Relaxed surfaces of Sr2YSbO6 (P21/c)

Miller indices refer to the conventional cell with roughly a = 5.9 Å, b = 5.9 Å, c = 10.2 Å, beta = 125.0°. A slab's termination, or an adsorbate's site, needn't be the most stable one. Unless it was free, the lattice is the bulk crystal's, which may come from another functional.

A (001) slab (12 O, 2 Sb, 4 Sr and 2 Y atoms), relaxed in r2SCAN:
20
Lattice="5.8144 0 0 0 5.865 0 0 0 23.6523" pbc="T T F"
O 5.348 0.07 7.791
Sr 3.016 5.796 8.088
O 1.421 4.427 9.432
O 1.594 1.266 9.501
Sb 0.046 0.011 9.634
Y 2.892 2.93 9.97
O 4.513 1.434 10.142
O 4.346 4.578 10.05
O 0.472 5.773 11.625
Sr 5.768 3.037 11.756
Sr 3.005 0.104 11.896
O 2.486 2.841 12.028
O 4.26 4.367 13.511
O 4.427 1.645 13.602
Y 0.067 5.862 13.682
Sb 2.913 2.943 14.018
O 1.538 1.494 14.22
O 1.365 4.199 14.152
Sr 5.757 2.863 15.564
O 3.425 3.002 15.862

A (001) slab with OH added as an adsorbate (1 H, 13 O, 2 Sb, 4 Sr and 2 Y atoms, net moment 1 μB), relaxed in r2SCAN with the first 12 atoms held:
22
Lattice="5.8144 0 0 0 5.865 0 0 0 23.6523" pbc="T T F"
O 5.348 0.07 6.541
Sr 3.016 5.796 6.838
O 1.421 4.427 8.182
O 1.594 1.266 8.251
Sb 0.046 0.011 8.384
Y 2.892 2.93 8.72
O 4.346 4.578 8.8
O 4.513 1.434 8.892
O 0.472 5.773 10.375
Sr 5.768 3.037 10.506
Sr 3.005 0.104 10.646
O 2.486 2.841 10.778
O 4.516 1.733 12.343
O 4.196 4.414 12.309
Y 0.085 5.828 12.645
Sb 2.953 2.929 12.681
O 1.367 4.07 12.922
O 1.746 1.403 12.999
Sr 0.096 2.707 14.523
O 3.335 2.945 14.661
O 5.474 0.242 14.855
H 4.538 0.143 15.06

A (001) slab with OH added as an adsorbate (1 H, 13 O, 2 Sb, 4 Sr and 2 Y atoms, net moment 1 μB), relaxed in r2SCAN with the first 12 atoms held:
22
Lattice="5.8144 0 0 0 5.865 0 0 0 23.6523" pbc="T T F"
O 5.348 0.07 6.541
Sr 3.016 5.796 6.838
O 1.421 4.427 8.182
O 1.594 1.266 8.251
Sb 0.046 0.011 8.384
Y 2.892 2.93 8.72
O 4.346 4.578 8.8
O 4.513 1.434 8.892
O 0.472 5.773 10.375
Sr 5.768 3.037 10.506
Sr 3.005 0.104 10.646
O 2.486 2.841 10.778
O 4.174 4.413 12.333
O 4.522 1.739 12.404
Y 0.071 5.82 12.641
Sb 2.928 2.926 12.683
O 1.748 1.384 12.933
O 1.329 4.049 12.906
Sr 0.021 2.7 14.5
O 3.252 2.921 14.67
O 5.81 0.208 14.912
H 0.9 0.04 15.203

A (001) slab (12 O, 2 Sb, 4 Sr and 2 Y atoms), relaxed in HSE06+D4 with the first 12 atoms held:
20
Lattice="5.8144 0 0 0 5.865 0 0 0 23.6523" pbc="T T F"
O 5.348 0.07 6.541
Sr 3.016 5.796 6.838
O 1.421 4.427 8.182
O 1.594 1.266 8.251
Sb 0.046 0.011 8.384
Y 2.892 2.93 8.72
O 4.346 4.578 8.8
O 4.513 1.434 8.892
O 0.472 5.773 10.375
Sr 5.768 3.037 10.506
Sr 3.005 0.104 10.646
O 2.486 2.841 10.778
O 4.272 4.355 12.244
O 4.413 1.634 12.33
Y 0.065 0 12.415
Sb 2.908 2.943 12.744
O 1.516 1.514 12.945
O 1.376 4.214 12.883
Sr 5.743 2.878 14.261
O 3.425 2.997 14.576

A (001) slab with OH added as an adsorbate (1 H, 13 O, 2 Sb, 4 Sr and 2 Y atoms, net moment 1 μB), relaxed in HSE06+D4 with the first 12 atoms held:
22
Lattice="5.8144 0 0 0 5.865 0 0 0 23.6523" pbc="T T F"
O 5.348 0.07 6.541
Sr 3.016 5.796 6.838
O 1.421 4.427 8.182
O 1.594 1.266 8.251
Sb 0.046 0.011 8.384
Y 2.892 2.93 8.72
O 4.346 4.578 8.8
O 4.513 1.434 8.892
O 0.472 5.773 10.375
Sr 5.768 3.037 10.506
Sr 3.005 0.104 10.646
O 2.486 2.841 10.778
O 4.509 1.736 12.348
O 4.211 4.402 12.322
Y 0.099 5.835 12.62
Sb 2.951 2.932 12.652
O 1.399 4.097 12.926
O 1.736 1.431 12.991
Sr 0.119 2.706 14.466
O 3.341 2.952 14.679
O 5.486 0.264 14.832
H 4.558 0.165 15.054
